Relaxed structures from a DFT study of CO adsorbed on Si-terminated C54-TiSi2(111) precovered with 13.2 Si per nm²

They can include metastable forms and reference structures, such as a clean host or a free molecule. Learned potentials proposed many of the starting structures, and made any amorphous part.

A slab (COSi66Ti24), relaxed in rev-vdW-DF2 with the first 30 atoms held:
92
Lattice="11.8869 0 0 -3.2621 11.4608 0 0 0 25" pbc="T T F"
Si 0.07 2.651 6
Si 6.014 2.651 6
Si 2.945 6.471 6
Si 8.889 6.471 6
Si -0.123 10.292 6
Si 5.82 10.292 6
Si 3.042 1.896 6.934
Si 8.986 1.896 6.934
Si -0.026 5.716 6.934
Si 5.917 5.716 6.934
Si 2.849 9.536 6.934
Si 8.792 9.536 6.934
Ti 5.072 0.384 7.256
Ti 11.016 0.384 7.256
Ti 2.004 4.204 7.256
Ti 7.947 4.204 7.256
Ti -1.065 8.024 7.256
Ti 4.879 8.024 7.256
Ti -0.968 3.448 8.19
Ti 4.975 3.448 8.19
Ti 1.907 7.269 8.19
Ti 7.85 7.269 8.19
Ti -1.162 11.089 8.19
Ti 4.782 11.089 8.19
Si 1.062 1.936 8.512
Si 7.005 1.936 8.512
Si 3.937 5.757 8.512
Si 9.88 5.757 8.512
Si 0.868 9.577 8.512
Si 6.812 9.577 8.512
Si 4.009 1.208 9.432
Si 9.94 1.183 9.426
Si 0.935 5.008 9.414
Si 6.894 5.011 9.428
Si -2.128 8.843 9.428
Si 3.807 8.837 9.426
Si 8.857 3.426 9.7
Si 2.908 3.455 9.718
Si -0.171 7.261 9.671
Si 5.786 7.263 9.712
Si 2.705 11.087 9.693
Si 8.652 11.092 9.698
Si 2.844 6.476 10.636
Si 8.796 6.484 10.643
Si -0.02 2.637 10.681
Si 5.939 2.671 10.663
Si -0.205 10.331 10.655
Si 5.701 10.266 10.662
Ti 7.96 1.112 11.042
Ti 2.037 1.176 11.043
Ti -1.062 4.941 10.978
Ti 4.908 4.988 11.011
Ti 1.798 8.774 10.997
Ti 7.762 8.784 11.021
Ti 4.961 0.443 11.927
Ti 7.868 4.221 11.925
Ti 4.716 8.024 11.944
Ti -1.145 8.095 11.898
Ti 10.856 0.355 11.954
Ti 1.859 4.234 11.977
Si 9.851 2.695 12.13
Si 0.818 6.538 12.062
Si -2.216 10.416 12.128
Si 3.946 2.835 12.15
Si 6.782 6.581 12.192
Si 3.672 10.331 12.161
Si 9.831 5.846 13.084
Si 1.021 2.067 13.16
Si 3.868 5.829 13.176
Si 6.764 9.577 13.223
Si 0.905 9.737 13.196
Si 7.123 2.022 13.264
Si 8.749 7.975 13.383
Si 2.884 0.446 13.526
Si 5.851 4.195 13.471
Si 2.554 8.047 13.526
Si 8.808 0.377 13.631
Si -0.297 4.38 13.585
Si 4.926 1.907 14.22
Si -1.262 9.573 14.25
Si 7.801 5.652 14.357
Si 1.45 5.865 14.368
Si 4.453 9.554 14.354
Si 11.01 1.363 14.451
Si 2.831 3.895 14.525
Si 5.66 7.413 14.473
Si 8.486 10.619 14.812
C 10.773 3.231 15.047
Si 4.852 5.184 15.395
Si 7.695 8.354 15.447
Si 2.996 1.714 15.665
O 10.28 3.665 16.051

A slab (COSi66Ti24), relaxed in rev-vdW-DF2 with the first 30 atoms held:
92
Lattice="11.8869 0 0 -3.2621 11.4608 0 0 0 25" pbc="T T F"
Si 0.07 2.651 6
Si 6.014 2.651 6
Si 2.945 6.471 6
Si 8.889 6.471 6
Si -0.123 10.292 6
Si 5.82 10.292 6
Si 3.042 1.896 6.934
Si 8.986 1.896 6.934
Si -0.026 5.716 6.934
Si 5.917 5.716 6.934
Si 2.849 9.536 6.934
Si 8.792 9.536 6.934
Ti 5.072 0.384 7.256
Ti 11.016 0.384 7.256
Ti 2.004 4.204 7.256
Ti 7.947 4.204 7.256
Ti -1.065 8.024 7.256
Ti 4.879 8.024 7.256
Ti -0.968 3.448 8.19
Ti 4.975 3.448 8.19
Ti 1.907 7.269 8.19
Ti 7.85 7.269 8.19
Ti -1.162 11.089 8.19
Ti 4.782 11.089 8.19
Si 1.062 1.936 8.512
Si 7.005 1.936 8.512
Si 3.937 5.757 8.512
Si 9.88 5.757 8.512
Si 0.868 9.577 8.512
Si 6.812 9.577 8.512
Si 4.006 1.206 9.438
Si 9.955 1.176 9.43
Si 0.944 5.008 9.419
Si 6.895 5.007 9.435
Si -2.136 8.832 9.429
Si 3.81 8.832 9.431
Si 8.863 3.421 9.7
Si 2.922 3.457 9.724
Si -0.174 7.262 9.671
Si 5.787 7.261 9.718
Si 2.711 11.08 9.697
Si 8.663 11.083 9.707
Si 2.849 6.479 10.641
Si 8.779 6.484 10.643
Si -0.199 10.328 10.647
Si -0.041 2.643 10.653
Si 5.928 2.68 10.65
Si 5.691 10.282 10.668
Ti 7.956 1.134 10.998
Ti -1.067 4.951 10.953
Ti 4.904 4.99 11.022
Ti 1.798 8.777 11.002
Ti 7.75 8.795 11.027
Ti 2.025 1.174 11.064
Ti 4.967 0.453 11.917
Ti 7.882 4.222 11.912
Ti 4.716 8.03 11.947
Ti -1.167 8.063 11.909
Ti 10.896 0.342 11.958
Ti 1.877 4.227 11.956
Si 0.817 6.526 12.082
Si -2.203 10.386 12.134
Si 9.912 2.69 12.235
Si 3.949 2.833 12.22
Si 6.794 6.597 12.229
Si 3.667 10.348 12.184
Si 6.933 1.948 13.124
Si 9.811 5.815 13.056
Si 0.9 2.067 13.168
Si 3.88 5.835 13.216
Si 6.658 9.646 13.226
Si 0.836 9.712 13.166
Si 2.982 0.48 13.491
Si 5.907 4.197 13.464
Si -0.311 4.285 13.478
Si 8.704 7.957 13.45
Si 2.562 8.078 13.526
Si 8.903 0.677 13.574
Si 1.507 5.802 14.32
Si -1.252 9.393 14.325
Si 4.932 1.912 14.402
Si 7.826 5.623 14.383
Si 4.43 9.58 14.383
Si 8.663 10.863 14.38
Si 2.856 3.76 14.532
Si 5.66 7.457 14.538
C 0.312 1.243 14.862
Si 9.928 2.844 14.867
Si 4.857 5.085 15.411
Si 7.7 8.813 15.418
Si 2.169 1.521 15.504
O 11.162 1.855 15.528

A slab (COSi66Ti24), relaxed in rev-vdW-DF2 with the first 30 atoms held:
92
Lattice="11.8869 0 0 -3.2621 11.4608 0 0 0 25" pbc="T T F"
Si 0.07 2.651 6
Si 6.014 2.651 6
Si 2.945 6.471 6
Si 8.889 6.471 6
Si -0.123 10.292 6
Si 5.82 10.292 6
Si 3.042 1.896 6.934
Si 8.986 1.896 6.934
Si -0.026 5.716 6.934
Si 5.917 5.716 6.934
Si 2.849 9.536 6.934
Si 8.792 9.536 6.934
Ti 5.072 0.384 7.256
Ti 11.016 0.384 7.256
Ti 2.004 4.204 7.256
Ti 7.947 4.204 7.256
Ti -1.065 8.024 7.256
Ti 4.879 8.024 7.256
Ti -0.968 3.448 8.19
Ti 4.975 3.448 8.19
Ti 1.907 7.269 8.19
Ti 7.85 7.269 8.19
Ti -1.162 11.089 8.19
Ti 4.782 11.089 8.19
Si 1.062 1.936 8.512
Si 7.005 1.936 8.512
Si 3.937 5.757 8.512
Si 9.88 5.757 8.512
Si 0.868 9.577 8.512
Si 6.812 9.577 8.512
Si 3.989 1.19 9.415
Si 9.966 1.198 9.418
Si 0.934 5.02 9.429
Si 6.88 5.034 9.431
Si -2.132 8.831 9.441
Si 3.81 8.836 9.42
Si 2.903 3.446 9.7
Si 8.842 3.44 9.68
Si -0.162 7.261 9.716
Si 5.777 7.287 9.713
Si 2.696 11.089 9.652
Si 8.674 11.082 9.722
Si -0.032 2.652 10.644
Si 5.941 2.668 10.633
Si 5.766 10.313 10.645
Si 2.838 6.468 10.681
Si 8.803 6.495 10.664
Si -0.229 10.297 10.659
Ti 2.012 1.138 11.018
Ti 7.955 1.126 10.967
Ti -1.061 4.95 11.029
Ti 4.878 4.978 11.022
Ti 1.809 8.77 10.992
Ti 7.788 8.81 11.078
Ti 4.979 0.421 11.889
Ti 10.904 0.409 11.948
Ti 7.838 4.243 11.915
Ti 1.871 4.202 11.953
Ti -1.185 8.046 11.965
Ti 4.778 8.11 11.983
Si 3.69 10.362 11.99
Si 3.863 2.697 12.072
Si 9.831 2.709 12.111
Si 6.804 6.615 12.142
Si 0.832 6.519 12.204
Si -2.193 10.425 12.253
Si 7.061 2.032 13.099
Si 0.794 9.61 13.11
Si 0.974 1.998 13.178
Si 6.765 9.711 13.225
Si 5.696 4.122 13.265
Si 9.901 5.808 13.251
Si 4.068 6.03 13.272
Si 3.049 0.387 13.529
Si 8.769 0.454 13.496
Si 2.657 8.162 13.522
Si -0.223 4.251 13.581
Si 8.662 7.994 13.55
Si 7.684 5.644 14.189
Si 4.185 9.909 14.343
Si 5.103 1.67 14.378
Si 10.523 1.971 14.351
Si 2.825 3.533 14.387
Si 1.786 5.732 14.403
Si -1.193 9.502 14.405
Si 8.628 11.444 14.566
C 4.7 3.562 14.834
Si 5.708 8.292 14.993
Si 5.502 5.856 15.245
Si 1.975 1.365 15.414
Si 7.879 9.205 15.479
O 5.084 4.328 15.986

A slab (COSi66Ti24), relaxed in rev-vdW-DF2 with the first 30 atoms held:
92
Lattice="11.8869 0 0 -3.2621 11.4608 0 0 0 25" pbc="T T F"
Si 0.07 2.651 6
Si 6.014 2.651 6
Si 2.945 6.471 6
Si 8.889 6.471 6
Si -0.123 10.292 6
Si 5.82 10.292 6
Si 3.042 1.896 6.934
Si 8.986 1.896 6.934
Si -0.026 5.716 6.934
Si 5.917 5.716 6.934
Si 2.849 9.536 6.934
Si 8.792 9.536 6.934
Ti 5.072 0.384 7.256
Ti 11.016 0.384 7.256
Ti 2.004 4.204 7.256
Ti 7.947 4.204 7.256
Ti -1.065 8.024 7.256
Ti 4.879 8.024 7.256
Ti -0.968 3.448 8.19
Ti 4.975 3.448 8.19
Ti 1.907 7.269 8.19
Ti 7.85 7.269 8.19
Ti -1.162 11.089 8.19
Ti 4.782 11.089 8.19
Si 1.062 1.936 8.512
Si 7.005 1.936 8.512
Si 3.937 5.757 8.512
Si 9.88 5.757 8.512
Si 0.868 9.577 8.512
Si 6.812 9.577 8.512
Si 4.003 1.201 9.429
Si 9.942 1.188 9.428
Si 0.938 5.012 9.411
Si 6.881 5.018 9.422
Si -2.134 8.842 9.431
Si 3.816 8.835 9.424
Si 8.838 3.438 9.67
Si 2.907 3.454 9.707
Si -0.174 7.264 9.675
Si 5.79 7.27 9.712
Si 2.709 11.081 9.691
Si 8.653 11.096 9.724
Si 2.849 6.476 10.637
Si 8.788 6.484 10.646
Si 0.004 2.649 10.688
Si 5.922 2.667 10.652
Si -0.193 10.324 10.653
Si 5.712 10.282 10.667
Ti 7.951 1.123 11.021
Ti -1.065 4.949 10.959
Ti 4.902 4.986 11.017
Ti 1.813 8.768 10.985
Ti 7.768 8.786 11.035
Ti 2.038 1.166 11.055
Ti 4.961 0.427 11.916
Ti 7.825 4.21 11.909
Ti 4.732 8.026 11.941
Ti -1.158 8.078 11.917
Ti 10.888 0.368 12.042
Si 9.838 2.72 12.04
Ti 1.873 4.235 11.963
Si 3.938 2.815 12.133
Si 0.812 6.53 12.071
Si -2.189 10.405 12.141
Si 6.795 6.583 12.206
Si 3.68 10.332 12.166
Si 9.774 5.784 13.072
Si 7.037 1.979 13.214
Si 3.864 5.845 13.188
Si 6.696 9.552 13.217
Si 0.881 9.668 13.153
Si 1.156 2.088 13.269
Si 2.918 0.367 13.508
Si 5.821 4.17 13.47
Si -0.313 4.35 13.53
Si 8.763 7.949 13.468
Si 2.597 8.067 13.516
Si 8.783 0.418 13.605
Si 4.865 1.884 14.221
Si 10.828 2.074 14.207
Si 7.753 5.593 14.349
Si -1.24 9.553 14.336
Si 1.444 5.862 14.351
Si 4.465 9.572 14.372
Si 2.812 3.895 14.507
Si 5.731 7.406 14.502
Si 8.46 10.82 14.497
Si 4.838 5.177 15.399
Si 7.69 8.649 15.435
Si 2.86 1.692 15.623
C 11.342 0.893 15.723
O 11.343 0.99 16.911

A slab (COSi66Ti24), relaxed in rev-vdW-DF2 with the first 30 atoms held:
92
Lattice="11.8869 0 0 -3.2621 11.4608 0 0 0 25" pbc="T T F"
Si 0.07 2.651 6
Si 6.014 2.651 6
Si 2.945 6.471 6
Si 8.889 6.471 6
Si -0.123 10.292 6
Si 5.82 10.292 6
Si 3.042 1.896 6.934
Si 8.986 1.896 6.934
Si -0.026 5.716 6.934
Si 5.917 5.716 6.934
Si 2.849 9.536 6.934
Si 8.792 9.536 6.934
Ti 5.072 0.384 7.256
Ti 11.016 0.384 7.256
Ti 2.004 4.204 7.256
Ti 7.947 4.204 7.256
Ti -1.065 8.024 7.256
Ti 4.879 8.024 7.256
Ti -0.968 3.448 8.19
Ti 4.975 3.448 8.19
Ti 1.907 7.269 8.19
Ti 7.85 7.269 8.19
Ti -1.162 11.089 8.19
Ti 4.782 11.089 8.19
Si 1.062 1.936 8.512
Si 7.005 1.936 8.512
Si 3.937 5.757 8.512
Si 9.88 5.757 8.512
Si 0.868 9.577 8.512
Si 6.812 9.577 8.512
Si 4.003 1.192 9.429
Si 9.954 1.189 9.419
Si 0.939 5.009 9.425
Si 6.88 5.017 9.433
Si -2.133 8.839 9.439
Si 3.817 8.823 9.42
Si 2.919 3.448 9.719
Si 8.839 3.439 9.673
Si -0.169 7.257 9.69
Si 5.787 7.271 9.722
Si 2.707 11.069 9.68
Si 8.67 11.094 9.732
Si -0.02 2.652 10.647
Si 5.91 2.668 10.643
Si 5.712 10.29 10.647
Si 2.841 6.461 10.658
Si 8.807 6.503 10.651
Si -0.231 10.306 10.662
Ti 7.938 1.128 10.954
Ti 2.029 1.163 11.041
Ti -1.068 4.945 10.984
Ti 4.897 4.979 11.031
Ti 1.808 8.76 10.965
Ti 7.772 8.809 11.047
Ti 4.977 0.416 11.897
Ti 7.849 4.247 11.912
Ti -1.168 8.075 11.932
Ti 10.891 0.407 11.971
Ti 1.869 4.216 11.95
Ti 4.762 8.017 11.995
Si 9.819 2.694 12.076
Si 0.799 6.515 12.142
Si 3.689 10.331 12.136
Si 3.932 2.781 12.22
Si 6.829 6.6 12.193
Si -2.206 10.446 12.28
Si 6.938 1.961 13.084
Si 0.847 9.602 13.117
Si 1.029 2.052 13.22
Si 3.822 5.782 13.215
Si 9.86 5.817 13.151
Si 6.662 9.697 13.179
Si 3.01 0.347 13.484
Si 8.725 0.473 13.497
Si 5.871 4.142 13.471
Si -0.276 4.255 13.514
Si 8.702 8.01 13.491
Si 2.633 8.105 13.52
Si 10.474 2.028 14.336
Si 7.765 5.655 14.334
Si 4.92 1.81 14.35
Si 1.571 5.783 14.357
Si -1.168 9.491 14.38
Si 4.487 9.622 14.37
Si 2.843 3.651 14.542
Si 5.624 7.182 14.506
Si 0.01 0.135 14.621
Si 7.812 9.363 15.236
Si 2.039 1.335 15.428
Si 4.82 4.97 15.421
C 6.482 8.162 16.095
O 6.213 7.956 17.236

A slab (Si66Ti24), relaxed in rev-vdW-DF2 with the first 30 atoms held:
90
Lattice="11.8869 0 0 -3.2621 11.4608 0 0 0 25" pbc="T T F"
Si 0.07 2.651 6
Si 6.014 2.651 6
Si 2.945 6.471 6
Si 8.889 6.471 6
Si -0.123 10.292 6
Si 5.82 10.292 6
Si 3.042 1.896 6.934
Si 8.986 1.896 6.934
Si -0.026 5.716 6.934
Si 5.917 5.716 6.934
Si 2.849 9.536 6.934
Si 8.792 9.536 6.934
Ti 5.072 0.384 7.256
Ti 11.016 0.384 7.256
Ti 2.004 4.204 7.256
Ti 7.947 4.204 7.256
Ti -1.065 8.024 7.256
Ti 4.879 8.024 7.256
Ti -0.968 3.448 8.19
Ti 4.975 3.448 8.19
Ti 1.907 7.269 8.19
Ti 7.85 7.269 8.19
Ti -1.162 11.089 8.19
Ti 4.782 11.089 8.19
Si 1.062 1.936 8.512
Si 7.005 1.936 8.512
Si 3.937 5.757 8.512
Si 9.88 5.757 8.512
Si 0.868 9.577 8.512
Si 6.812 9.577 8.512
Si 4.009 1.196 9.433
Si 9.953 1.185 9.425
Si 0.941 5.005 9.424
Si 6.884 5.016 9.433
Si -2.128 8.837 9.433
Si 3.816 8.825 9.424
Si 2.919 3.446 9.721
Si 8.843 3.431 9.684
Si -0.169 7.252 9.683
Si 5.793 7.266 9.721
Si 2.706 11.072 9.683
Si 8.668 11.087 9.721
Si -0.037 2.637 10.657
Si 5.917 2.677 10.656
Si 2.838 6.457 10.656
Si 8.792 6.498 10.657
Si -0.22 10.318 10.657
Si 5.713 10.278 10.657
Ti 7.938 1.12 10.967
Ti 2.027 1.169 11.035
Ti -1.074 4.94 10.967
Ti 4.902 4.989 11.035
Ti 1.801 8.76 10.967
Ti 7.777 8.809 11.035
Ti 4.976 0.433 11.91
Ti 7.851 4.254 11.911
Ti -1.161 8.073 11.911
Ti 10.881 0.389 11.956
Ti 1.869 4.209 11.956
Ti 4.743 8.029 11.956
Si 9.811 2.685 12.136
Si 0.799 6.504 12.136
Si 3.673 10.325 12.136
Si 3.936 2.8 12.226
Si 6.811 6.621 12.226
Si -2.201 10.44 12.226
Si 6.971 1.987 13.121
Si 9.847 5.808 13.121
Si 0.835 9.628 13.121
Si 0.997 2.015 13.24
Si 3.871 5.835 13.24
Si 6.746 9.656 13.24
Si 3.012 0.375 13.498
Si 8.742 0.455 13.497
Si 5.888 4.194 13.497
Si -0.271 4.274 13.497
Si 8.762 8.015 13.498
Si 2.604 8.094 13.497
Si 10.595 1.939 14.35
Si 4.455 9.582 14.35
Si 4.917 1.867 14.367
Si 7.792 5.689 14.366
Si 1.58 5.761 14.35
Si -1.22 9.508 14.366
Si 2.854 3.64 14.553
Si 5.728 7.461 14.552
Si 8.606 11.279 14.551
Si 1.959 1.296 15.428
Si 4.835 5.116 15.427
Si 7.71 8.936 15.428
